Relaxed surfaces of ScHo3O6 (Ia-3)

Miller indices refer to the conventional cell with roughly a = 10.4 Å. A slab's termination, or an adsorbate's site, needn't be the most stable one. Unless it was free, the lattice is the bulk crystal's, which may come from another functional.

A (111) slab (48 Ho, 96 O and 16 Sc atoms), relaxed in r2SCAN+rVV10:
160
Lattice="14.6084 0 0 7.3042 12.6513 0 0 0 26.3318" pbc="T T F"
O 14.584 1.931 7.716
O 8.989 11.707 7.716
O 20.252 11.664 7.716
O 3.707 1.927 7.995
O 11.086 2.246 7.995
O 7.12 8.478 7.995
O 7.091 2.064 8.177
O 9.275 5.109 8.177
O 5.547 5.478 8.177
O 12.484 5.081 8.26
O 18.575 8.271 8.26
O 12.766 11.951 8.26
Sc 0 0 8.464
Ho 9.119 2.91 8.5
Ho 5.265 3.299 8.5
Ho 7.529 6.442 8.5
Ho 11.313 0.149 8.574
Ho 1.777 2.779 8.574
Ho 8.823 9.723 8.574
Ho 12.992 2.997 8.78
Ho 20.126 9.753 8.78
Ho 10.708 12.553 8.78
Sc 7.203 0.107 8.854
Sc 10.915 6.184 8.854
Sc 3.795 6.36 8.854
Ho 14.251 6.126 9.006
Ho 16.787 9.279 9.006
Ho 12.788 9.898 9.006
O 16.247 7.097 9.123
O 12.631 7.684 9.123
O 14.947 10.522 9.123
O 9.199 0.696 9.327
O 3.307 4.337 9.327
O 9.406 7.619 9.327
O 14.911 4.112 9.59
O 10.714 10.333 9.59
O 18.2 10.858 9.59
O 12.922 0.902 9.737
O 1.625 1.009 9.737
O 7.366 10.74 9.737
O 5.686 3.213 10.637
O 8.983 3.318 10.637
O 7.244 6.12 10.637
O 6.977 0.086 10.883
O 11.045 5.999 10.883
O 3.891 6.566 10.883
O 12.672 3.469 11.071
O 19.877 9.24 11.071
O 11.276 12.594 11.071
O 14.29 6.302 11.154
O 16.615 9.225 11.154
O 12.921 9.776 11.154
Ho 8.889 1.194 11.469
Ho 3.894 4.356 11.469
Ho 16.388 7.033 11.47
Ho 9.129 7.101 11.469
Ho 12.505 7.594 11.47
Ho 14.932 10.676 11.47
Sc 7.304 4.217 11.681
Sc 14.569 4.151 11.665
Sc 18.337 10.541 11.665
Sc 10.919 10.61 11.665
Ho 2.078 0.892 11.864
Ho 5.441 1.355 11.894
Ho 12.797 1.353 11.864
Ho 10.715 4.034 11.894
Ho 5.757 7.262 11.894
Ho 7.038 10.406 11.864
O 14.862 2.135 12.178
O 9.026 11.364 12.178
O 19.937 11.803 12.178
O 16.516 4.957 12.282
O 10.643 8.521 12.282
O 16.666 11.825 12.282
O 10.704 1.869 12.522
O 3.571 2.447 12.522
O 7.638 8.335 12.522
O 7.359 2.337 12.707
O 5.648 5.11 12.707
O 8.906 5.205 12.707
O 13.007 7.447 13.625
O 16.264 7.541 13.625
O 14.554 10.315 13.625
O 14.274 4.316 13.81
O 18.342 10.204 13.81
O 11.209 10.783 13.81
O 5.247 0.827 14.049
O 11.269 4.13 14.049
O 5.397 7.694 14.049
O 1.976 0.848 14.154
O 12.886 1.287 14.154
O 7.05 10.516 14.154
Ho 16.155 5.389 14.438
Ho 11.198 8.617 14.438
Ho 16.472 11.296 14.438
Ho 14.875 2.245 14.468
Ho 9.115 11.298 14.468
Ho 19.835 11.759 14.468
Sc 10.993 2.041 14.667
Sc 3.575 2.11 14.667
Sc 14.608 8.434 14.651
Sc 7.344 8.5 14.667
Ho 6.98 1.976 14.862
Ho 9.407 5.057 14.862
Ho 5.525 5.618 14.862
Ho 12.783 5.55 14.862
Ho 18.019 8.296 14.862
Ho 13.023 11.457 14.862
O 8.992 2.875 15.178
O 5.298 3.427 15.178
O 7.623 6.35 15.178
O 10.636 0.058 15.261
O 2.036 3.411 15.261
O 9.24 9.182 15.261
O 18.022 6.085 15.449
O 10.868 6.652 15.449
O 14.936 12.565 15.449
O 14.669 6.531 15.695
O 12.93 9.333 15.695
O 16.226 9.438 15.695
O 14.547 1.911 16.595
O 20.288 11.642 16.595
O 8.99 11.749 16.595
O 3.713 1.794 16.742
O 11.199 2.318 16.742
O 7.001 8.539 16.742
O 12.506 5.033 17.005
O 18.605 8.314 17.005
O 12.714 11.955 17.005
O 6.965 2.129 17.209
O 9.282 4.967 17.209
O 5.665 5.555 17.209
Ho 9.125 2.753 17.325
Ho 5.126 3.373 17.325
Ho 7.662 6.526 17.325
Sc 18.117 6.291 17.478
Sc 10.998 6.467 17.478
Sc 14.71 12.544 17.478
Ho 11.205 0.098 17.552
Ho 1.787 2.899 17.552
Ho 8.921 9.655 17.552
Ho 13.09 2.928 17.757
Ho 14.383 6.209 17.832
Ho 16.648 9.352 17.832
Ho 12.794 9.742 17.832
Ho 20.136 9.872 17.757
Ho 10.599 12.502 17.757
Sc 0 0 17.868
O 9.146 0.701 18.071
O 3.338 4.38 18.071
O 9.428 7.571 18.071
O 16.366 7.173 18.155
O 12.637 7.543 18.155
O 14.822 10.587 18.155
O 14.793 4.173 18.337
O 10.826 10.405 18.337
O 18.206 10.724 18.337
O 12.924 0.945 18.616
O 1.66 0.987 18.616
O 7.329 10.72 18.616
